Relaxed structures from a DFT study of Al on Ir's site at the 1/2⟨110⟩ 60° dislocation in Ir (Fm-3m)

They can include metastable forms and reference structures, such as a clean host or a free molecule. Learned potentials proposed many of the starting structures, and made any amorphous part.

The defect in the dipole's cell (AlIr629), relaxed in PBEsol with the first 420 atoms held:
630
Lattice="41.2196 0 -0.6772 1.2199 26.5685 0.7014 0 0 8.1259" pbc="T T T"
Ir 24.336 1.26 -0.314
Ir 35.643 3.057 -0.193
Ir 30.854 3.17 -0.224
Ir 26.027 3.374 -0.24
Ir 32.51 5.323 -0.163
Ir 27.737 5.492 -0.171
Ir 22.82 5.698 -0.175
Ir 40.429 3.069 -0.131
Ir 37.247 5.254 -0.142
Ir 34.148 7.5 -0.118
Ir 38.822 7.468 -0.115
Ir 29.502 7.641 -0.119
Ir 24.94 7.872 -0.109
Ir 20.484 8.04 -0.073
Ir 26.536 10.019 -0.053
Ir 16.011 7.983 0.024
Ir 21.998 10.23 -0.01
Ir 23.564 12.403 0.025
Ir 17.475 10.246 0.074
Ir 19.005 12.484 0.07
Ir 15.953 14.682 0.139
Ir 20.551 14.695 0.09
Ir 22.118 16.889 0.12
Ir 12.946 10.178 0.213
Ir 14.444 12.432 0.158
Ir 11.351 14.57 0.23
Ir 23.715 19.074 0.159
Ir 11.497 7.925 0.259
Ir 9.859 12.287 0.304
Ir 23.893 25.694 0.313
Ir 8.376 9.992 0.387
Ir 5.27 12.09 0.448
Ir 6.76 14.384 0.36
Ir 2.274 7.549 0.544
Ir 6.922 7.704 0.468
Ir 3.773 9.811 0.503
Ir 2.463 0.949 0.604
Ir 3.997 3.19 0.607
Ir 0.762 5.301 0.563
Ir 5.506 5.436 0.586
Ir 7.292 1.122 0.678
Ir 8.803 3.365 0.669
Ir 10.305 5.602 0.677
Ir 12.145 1.304 0.775
Ir 17.028 1.386 0.948
Ir 13.699 3.519 0.879
Ir 21.9 1.357 1.022
Ir 18.641 3.585 1.041
Ir 26.766 1.15 1.052
Ir 33.252 3.097 1.143
Ir 28.447 3.265 1.122
Ir 23.597 3.489 1.104
Ir 15.245 5.711 1.092
Ir 38.034 3.048 1.187
Ir 34.88 5.274 1.2
Ir 39.614 5.263 1.228
Ir 30.131 5.398 1.186
Ir 25.317 5.599 1.183
Ir 20.22 5.746 1.175
Ir 36.484 7.469 1.239
Ir 41.159 7.496 1.235
Ir 31.819 7.558 1.235
Ir 27.206 7.746 1.238
Ir 18.258 8.008 1.315
Ir 22.705 7.995 1.259
Ir 24.265 10.141 1.319
Ir 19.733 10.259 1.379
Ir 25.842 12.299 1.363
Ir 21.284 12.469 1.398
Ir 22.851 14.649 1.43
Ir 5.482 23.209 1.39
Ir 6.988 25.452 1.382
Ir 13.752 7.978 1.495
Ir 15.216 10.219 1.49
Ir 16.726 12.467 1.462
Ir 13.652 14.636 1.533
Ir 18.251 14.704 1.465
Ir 15.171 16.891 1.512
Ir 19.802 16.921 1.481
Ir 12.038 19.034 1.535
Ir 16.707 19.131 1.51
Ir 21.382 19.122 1.511
Ir 8.789 21.141 1.481
Ir 13.537 21.285 1.504
Ir 18.272 21.353 1.531
Ir 10.291 23.387 1.456
Ir 15.081 23.522 1.514
Ir 11.82 25.629 1.454
Ir 12.154 12.372 1.579
Ir 9.054 14.484 1.645
Ir 10.546 16.768 1.584
Ir 7.398 18.868 1.626
Ir 23.007 21.306 1.554
Ir 24.653 23.467 1.613
Ir 19.867 23.557 1.579
Ir 16.652 25.742 1.564
Ir 21.483 25.749 1.647
Ir 9.222 7.81 1.74
Ir 10.664 10.097 1.656
Ir 7.565 12.187 1.735
Ir 5.95 16.577 1.71
Ir 26.309 25.604 1.682
Ir 6.079 9.893 1.807
Ir 4.466 14.286 1.794
Ir 0.049 0.886 1.904
Ir 1.602 3.119 1.934
Ir 3.131 5.362 1.928
Ir 4.603 7.618 1.871
Ir 1.461 9.747 1.895
Ir 2.972 12.011 1.86
Ir 4.875 1.031 1.997
Ir 6.399 3.274 1.99
Ir 7.892 5.521 1.958
Ir 9.719 1.218 2.072
Ir 11.224 3.461 2.081
Ir 14.583 1.353 2.225
Ir 19.468 1.397 2.347
Ir 16.165 3.555 2.34
Ir 12.782 5.647 2.277
Ir 24.336 1.26 2.395
Ir 21.138 3.581 2.435
Ir 35.643 3.057 2.515
Ir 30.854 3.17 2.485
Ir 26.027 3.374 2.469
Ir 32.51 5.323 2.546
Ir 27.737 5.492 2.538
Ir 17.706 5.741 2.507
Ir 22.82 5.698 2.534
Ir 40.429 3.069 2.577
Ir 37.247 5.254 2.567
Ir 34.148 7.5 2.59
Ir 38.822 7.468 2.594
Ir 29.502 7.641 2.589
Ir 24.94 7.872 2.6
Ir 20.484 8.04 2.636
Ir 16.011 7.983 2.732
Ir 26.536 10.019 2.656
Ir 21.998 10.23 2.698
Ir 23.564 12.403 2.733
Ir 4.559 25.355 2.693
Ir 17.475 10.246 2.783
Ir 19.005 12.484 2.778
Ir 15.953 14.682 2.848
Ir 20.551 14.695 2.799
Ir 17.486 16.921 2.847
Ir 22.118 16.889 2.828
Ir 6.395 21.055 2.807
Ir 11.166 21.22 2.848
Ir 7.888 23.301 2.78
Ir 12.688 23.464 2.837
Ir 9.407 25.544 2.772
Ir 12.946 10.178 2.922
Ir 14.444 12.432 2.867
Ir 11.351 14.57 2.938
Ir 12.857 16.839 2.896
Ir 9.711 18.96 2.923
Ir 14.371 19.093 2.871
Ir 19.045 19.142 2.863
Ir 23.715 19.074 2.867
Ir 15.905 21.333 2.87
Ir 20.639 21.343 2.898
Ir 17.475 23.554 2.904
Ir 14.233 25.7 2.857
Ir 11.497 7.925 2.968
Ir 9.859 12.287 3.013
Ir 8.244 16.68 2.993
Ir 22.258 23.529 2.953
Ir 23.893 25.694 3.022
Ir 19.07 25.762 2.969
Ir 8.376 9.992 3.096
Ir 6.76 14.384 3.069
Ir 5.106 18.754 3.079
Ir 6.922 7.704 3.177
Ir 3.773 9.811 3.212
Ir 5.27 12.09 3.156
Ir 2.463 0.949 3.312
Ir 3.997 3.19 3.316
Ir 0.762 5.301 3.272
Ir 5.506 5.436 3.295
Ir 2.274 7.549 3.253
Ir 7.292 1.122 3.386
Ir 8.803 3.365 3.377
Ir 10.305 5.602 3.386
Ir 12.145 1.304 3.484
Ir 13.699 3.519 3.587
Ir 17.028 1.386 3.657
Ir 21.9 1.357 3.731
Ir 18.641 3.585 3.749
Ir 26.766 1.15 3.761
Ir 28.447 3.265 3.831
Ir 23.597 3.489 3.813
Ir 15.245 5.711 3.801
Ir 38.034 3.048 3.895
Ir 33.252 3.097 3.852
Ir 34.88 5.274 3.908
Ir 39.614 5.263 3.937
Ir 30.131 5.398 3.894
Ir 25.317 5.599 3.892
Ir 20.22 5.746 3.883
Ir 36.484 7.469 3.947
Ir 41.159 7.496 3.944
Ir 31.819 7.558 3.943
Ir 27.206 7.746 3.947
Ir 18.258 8.008 4.023
Ir 22.705 7.995 3.968
Ir 24.265 10.141 4.028
Ir 19.733 10.259 4.088
Ir 25.842 12.299 4.071
Ir 21.284 12.469 4.106
Ir 22.851 14.649 4.139
Ir 5.482 23.209 4.098
Ir 6.988 25.452 4.091
Ir 13.752 7.978 4.203
Ir 15.216 10.219 4.199
Ir 16.726 12.467 4.17
Ir 13.652 14.636 4.241
Ir 18.251 14.704 4.174
Ir 15.171 16.891 4.221
Ir 19.802 16.921 4.19
Ir 12.038 19.034 4.244
Ir 16.707 19.132 4.218
Ir 21.382 19.122 4.219
Ir 8.789 21.141 4.19
Ir 13.537 21.285 4.213
Ir 18.272 21.353 4.239
Ir 10.291 23.387 4.164
Ir 15.081 23.522 4.222
Ir 11.82 25.629 4.163
Ir 12.154 12.372 4.288
Ir 10.546 16.768 4.292
Ir 7.398 18.868 4.335
Ir 23.007 21.306 4.263
Ir 24.653 23.467 4.322
Ir 19.867 23.557 4.287
Ir 16.652 25.742 4.273
Ir 9.222 7.81 4.449
Ir 10.664 10.097 4.365
Ir 7.565 12.187 4.444
Ir 9.054 14.484 4.353
Ir 5.95 16.577 4.419
Ir 26.309 25.604 4.39
Ir 21.483 25.749 4.355
Ir 6.079 9.893 4.516
Ir 4.466 14.286 4.503
Ir 0.049 0.886 4.613
Ir 1.602 3.119 4.642
Ir 3.131 5.362 4.637
Ir 4.603 7.618 4.579
Ir 1.461 9.747 4.604
Ir 2.972 12.011 4.569
Ir 4.875 1.031 4.705
Ir 6.399 3.274 4.699
Ir 7.892 5.521 4.667
Ir 9.719 1.218 4.78
Ir 11.224 3.461 4.79
Ir 14.583 1.353 4.933
Ir 16.165 3.555 5.048
Ir 12.782 5.647 4.985
Ir 24.336 1.26 5.103
Ir 19.468 1.397 5.056
Ir 21.138 3.581 5.144
Ir 35.643 3.057 5.224
Ir 30.854 3.17 5.194
Ir 26.027 3.374 5.178
Ir 27.737 5.492 5.246
Ir 17.706 5.741 5.216
Ir 22.82 5.698 5.243
Ir 40.429 3.069 5.286
Ir 32.51 5.323 5.254
Ir 37.247 5.254 5.275
Ir 34.148 7.5 5.299
Ir 38.822 7.468 5.302
Ir 29.502 7.641 5.298
Ir 24.94 7.872 5.308
Ir 20.484 8.04 5.344
Ir 16.011 7.983 5.441
Ir 26.536 10.019 5.365
Ir 21.998 10.23 5.407
Ir 23.564 12.403 5.442
Ir 4.559 25.355 5.402
Ir 17.475 10.246 5.492
Ir 19.005 12.484 5.487
Ir 20.551 14.695 5.508
Ir 22.118 16.889 5.537
Ir 6.395 21.055 5.516
Ir 7.888 23.301 5.489
Ir 12.688 23.464 5.546
Ir 9.407 25.544 5.481
Ir 12.946 10.178 5.63
Ir 14.444 12.432 5.576
Ir 11.351 14.57 5.647
Ir 15.953 14.682 5.556
Ir 12.857 16.839 5.605
Ir 17.486 16.921 5.556
Ir 9.711 18.96 5.631
Ir 14.371 19.093 5.58
Ir 19.045 19.142 5.572
Ir 23.715 19.074 5.576
Ir 11.166 21.22 5.557
Ir 15.905 21.333 5.579
Ir 20.639 21.343 5.607
Ir 17.475 23.554 5.613
Ir 14.233 25.7 5.565
Ir 11.497 7.925 5.676
Ir 9.859 12.287 5.722
Ir 8.244 16.68 5.702
Ir 22.258 23.529 5.662
Ir 23.893 25.694 5.73
Ir 19.07 25.762 5.678
Ir 8.376 9.992 5.804
Ir 6.76 14.384 5.778
Ir 5.106 18.754 5.788
Ir 6.922 7.704 5.885
Ir 3.773 9.811 5.921
Ir 5.27 12.09 5.865
Ir 2.463 0.949 6.021
Ir 3.997 3.19 6.024
Ir 0.762 5.301 5.981
Ir 5.506 5.436 6.003
Ir 2.274 7.549 5.961
Ir 7.292 1.122 6.095
Ir 8.803 3.365 6.086
Ir 10.305 5.602 6.094
Ir 12.145 1.304 6.192
Ir 13.699 3.519 6.296
Ir 17.028 1.386 6.366
Ir 21.9 1.357 6.439
Ir 26.766 1.15 6.47
Ir 28.447 3.265 6.539
Ir 23.597 3.489 6.521
Ir 18.641 3.585 6.458
Ir 15.245 5.711 6.509
Ir 38.034 3.048 6.604
Ir 33.252 3.097 6.561
Ir 34.88 5.274 6.617
Ir 39.614 5.263 6.645
Ir 30.131 5.398 6.603
Ir 25.317 5.599 6.6
Ir 20.22 5.746 6.592
Ir 36.484 7.469 6.656
Ir 41.159 7.496 6.652
Ir 31.819 7.558 6.652
Ir 27.206 7.746 6.655
Ir 18.258 8.008 6.732
Ir 22.705 7.995 6.677
Ir 24.265 10.141 6.737
Ir 19.733 10.259 6.796
Ir 25.842 12.299 6.78
Ir 21.284 12.469 6.815
Ir 22.851 14.649 6.848
Ir 5.482 23.209 6.807
Ir 6.988 25.452 6.799
Ir 13.752 7.978 6.912
Ir 15.216 10.219 6.908
Ir 16.726 12.467 6.879
Ir 18.251 14.704 6.882
Ir 15.171 16.891 6.929
Ir 19.802 16.921 6.899
Ir 16.707 19.132 6.927
Ir 21.382 19.122 6.928
Ir 8.789 21.141 6.899
Ir 13.537 21.285 6.922
Ir 18.272 21.353 6.948
Ir 10.291 23.387 6.873
Ir 15.081 23.522 6.931
Ir 11.82 25.629 6.871
Ir 12.154 12.372 6.997
Ir 13.652 14.636 6.95
Ir 10.546 16.768 7.001
Ir 7.398 18.868 7.043
Ir 12.038 19.034 6.952
Ir 23.007 21.306 6.971
Ir 24.653 23.467 7.03
Ir 19.867 23.557 6.996
Ir 16.652 25.742 6.982
Ir 10.664 10.097 7.074
Ir 9.054 14.484 7.062
Ir 5.95 16.577 7.128
Ir 26.309 25.604 7.099
Ir 21.483 25.749 7.064
Ir 9.222 7.81 7.158
Ir 6.079 9.893 7.224
Ir 7.565 12.187 7.153
Ir 4.466 14.286 7.211
Ir 0.049 0.886 7.322
Ir 3.131 5.362 7.346
Ir 4.603 7.618 7.288
Ir 1.461 9.747 7.313
Ir 2.972 12.011 7.277
Ir 4.875 1.031 7.414
Ir 1.602 3.119 7.351
Ir 6.399 3.274 7.407
Ir 7.892 5.521 7.376
Ir 9.719 1.218 7.489
Ir 11.224 3.461 7.498
Ir 14.583 1.353 7.642
Ir 12.782 5.647 7.694
Ir 19.468 1.397 7.765
Ir 16.165 3.555 7.757
Ir 21.138 3.581 7.852
Ir 17.706 5.741 7.925
Ir 4.559 25.355 8.11
Ir 6.395 21.055 8.225
Ir 7.888 23.301 8.198
Ir 9.407 25.544 8.19
Ir 12.857 16.839 8.313
Ir 17.486 16.921 8.265
Ir 9.711 18.96 8.34
Ir 14.371 19.093 8.289
Ir 19.045 19.142 8.28
Ir 11.166 21.22 8.266
Ir 15.905 21.333 8.287
Ir 20.639 21.343 8.316
Ir 12.688 23.464 8.254
Ir 17.475 23.554 8.321
Ir 14.233 25.7 8.274
Ir 8.244 16.68 8.411
Ir 22.258 23.529 8.371
Ir 19.07 25.762 8.387
Ir 5.106 18.754 8.497
Ir 34.02 0.872 -0.26
Ir 29.192 1.039 -0.291
Ir 38.847 0.854 -0.19
Ir 35.734 9.693 -0.085
Ir 40.365 9.703 -0.112
Ir 31.112 9.808 -0.073
Ir 37.292 11.899 -0.063
Ir 38.819 14.139 -0.053
Ir 40.332 16.383 -0.076
Ir 41.798 18.629 -0.052
Ir 32.692 11.978 -0.035
Ir 28.119 12.184 -0.007
Ir 34.265 14.155 0.001
Ir 29.709 14.354 0.035
Ir 35.817 16.355 0.026
Ir 25.146 14.571 0.064
Ir 31.296 16.517 0.084
Ir 26.729 16.741 0.108
Ir 37.248 18.616 0.125
Ir 32.923 18.653 0.151
Ir 28.344 18.902 0.161
Ir 35.231 20.832 0.219
Ir 30.182 21.046 0.213
Ir 25.384 21.24 0.206
Ir 40.24 20.882 0.268
Ir 36.83 23.017 0.344
Ir 31.907 23.155 0.289
Ir 27.058 23.378 0.269
Ir 28.734 25.496 0.339
Ir 3.661 16.478 0.444
Ir 38.464 25.213 0.429
Ir 33.599 25.275 0.371
Ir 2.17 14.212 0.515
Ir 41.782 23.074 0.468
Ir 0.67 11.954 0.552
Ir 36.431 0.847 1.121
Ir 31.611 0.939 1.076
Ir 33.42 9.736 1.276
Ir 38.051 9.679 1.259
Ir 28.819 9.907 1.289
Ir 34.99 11.927 1.308
Ir 39.59 11.916 1.264
Ir 30.403 12.079 1.334
Ir 36.543 14.125 1.332
Ir 41.101 14.163 1.253
Ir 38.064 16.372 1.333
Ir 3.973 20.984 1.345
Ir 2.133 25.278 1.272
Ir 31.98 14.223 1.373
Ir 27.431 14.468 1.406
Ir 33.558 16.38 1.41
Ir 39.524 18.629 1.399
Ir 29.021 16.634 1.45
Ir 24.428 16.829 1.468
Al 35.067 18.61 1.495
Ir 30.644 18.787 1.504
Ir 26.039 19 1.513
Ir 32.648 20.927 1.57
Ir 37.778 20.871 1.59
Ir 27.773 21.152 1.565
Ir 29.473 23.273 1.631
Ir 34.36 23.028 1.663
Ir 39.328 23.045 1.743
Ir 36.028 25.218 1.747
Ir 31.163 25.383 1.705
Ir 40.913 25.243 1.848
Ir 1.381 16.411 1.885
Ir 2.834 18.654 1.853
Ir 34.02 0.873 2.449
Ir 29.192 1.04 2.417
Ir 1.48 20.937 2.428
Ir 38.851 0.856 2.519
Ir 35.734 9.693 2.622
Ir 40.366 9.703 2.598
Ir 31.112 9.808 2.636
Ir 37.292 11.898 2.64
Ir 40.33 16.384 2.631
Ir 41.799 18.626 2.646
Ir 32.691 11.977 2.677
Ir 28.118 12.182 2.701
Ir 38.819 14.14 2.652
Ir 34.265 14.158 2.709
Ir 29.709 14.353 2.745
Ir 35.809 16.363 2.725
Ir 3.048 23.115 2.667
Ir 25.145 14.571 2.772
Ir 31.293 16.513 2.788
Ir 26.729 16.741 2.815
Ir 32.896 18.643 2.847
Ir 37.258 18.607 2.787
Ir 28.345 18.902 2.861
Ir 30.183 21.046 2.92
Ir 25.383 21.24 2.915
Ir 35.28 20.87 2.951
Ir 40.245 20.884 2.982
Ir 36.855 23.028 3.05
Ir 31.907 23.153 2.993
Ir 27.058 23.378 2.978
Ir 28.734 25.497 3.048
Ir 38.471 25.22 3.136
Ir 33.599 25.275 3.075
Ir 2.171 14.212 3.224
Ir 3.662 16.478 3.154
Ir 41.783 23.074 3.178
Ir 0.67 11.954 3.261
Ir 36.432 0.847 3.83
Ir 31.611 0.939 3.786
Ir 33.42 9.735 3.984
Ir 38.05 9.685 3.969
Ir 28.818 9.905 3.998
Ir 34.99 11.918 4.015
Ir 39.589 11.917 3.972
Ir 30.4 12.071 4.044
Ir 36.546 14.116 4.039
Ir 41.101 14.164 3.96
Ir 38.071 16.366 4.042
Ir 2.133 25.279 3.981
Ir 31.985 14.236 4.08
Ir 27.431 14.466 4.114
Ir 33.557 16.402 4.119
Ir 39.54 18.619 4.094
Ir 3.971 20.984 4.054
Ir 29.015 16.629 4.158
Ir 24.429 16.828 4.177
Ir 35.074 18.561 4.226
Ir 30.619 18.783 4.211
Ir 26.045 19.001 4.224
Ir 32.641 20.938 4.279
Ir 37.774 20.863 4.299
Ir 27.772 21.151 4.273
Ir 29.473 23.272 4.34
Ir 34.344 23.047 4.372
Ir 31.162 25.385 4.413
Ir 39.318 23.045 4.451
Ir 36.03 25.219 4.455
Ir 1.381 16.411 4.592
Ir 2.831 18.653 4.564
Ir 40.91 25.241 4.557
Ir 29.191 1.039 5.126
Ir 1.478 20.935 5.137
Ir 34.019 0.874 5.157
Ir 38.849 0.855 5.228
Ir 35.735 9.69 5.331
Ir 40.366 9.705 5.306
Ir 31.113 9.808 5.344
Ir 40.334 16.378 5.339
Ir 37.288 11.913 5.351
Ir 32.692 11.98 5.384
Ir 28.117 12.182 5.41
Ir 38.823 14.139 5.361
Ir 34.265 14.151 5.418
Ir 35.826 16.335 5.441
Ir 41.776 18.63 5.369
Ir 3.045 23.115 5.375
Ir 29.71 14.351 5.454
Ir 25.146 14.571 5.481
Ir 31.287 16.511 5.5
Ir 26.729 16.743 5.525
Ir 37.305 18.582 5.505
Ir 32.854 18.651 5.557
Ir 28.364 18.903 5.576
Ir 35.216 20.865 5.647
Ir 30.185 21.049 5.629
Ir 25.383 21.24 5.624
Ir 40.231 20.886 5.689
Ir 31.898 23.156 5.704
Ir 27.058 23.379 5.687
Ir 36.832 23.018 5.76
Ir 38.464 25.216 5.847
Ir 33.602 25.267 5.785
Ir 28.733 25.497 5.756
Ir 2.17 14.212 5.932
Ir 3.661 16.477 5.862
Ir 41.783 23.072 5.887
Ir 0.669 11.954 5.97
Ir 36.431 0.847 6.538
Ir 31.61 0.94 6.494
Ir 33.42 9.735 6.693
Ir 38.05 9.685 6.675
Ir 28.818 9.905 6.706
Ir 34.991 11.917 6.725
Ir 39.589 11.917 6.681
Ir 36.546 14.112 6.745
Ir 41.101 14.163 6.672
Ir 2.132 25.278 6.69
Ir 30.399 12.071 6.75
Ir 31.984 14.236 6.793
Ir 27.43 14.467 6.823
Ir 33.556 16.398 6.833
Ir 38.077 16.362 6.753
Ir 35.085 18.533 6.836
Ir 39.537 18.624 6.821
Ir 3.972 20.984 6.762
Ir 29.015 16.63 6.87
Ir 24.428 16.828 6.885
Ir 30.626 18.787 6.934
Ir 26.043 19.001 6.929
Ir 32.633 20.936 6.981
Ir 37.767 20.861 7.004
Ir 27.774 21.151 6.982
Ir 29.475 23.273 7.049
Ir 34.346 23.045 7.085
Ir 31.163 25.384 7.122
Ir 39.317 23.042 7.158
Ir 36.029 25.217 7.165
Ir 1.381 16.413 7.301
Ir 2.832 18.654 7.266
Ir 40.909 25.241 7.265
Ir 1.486 20.937 7.847
Ir 3.049 23.116 8.085
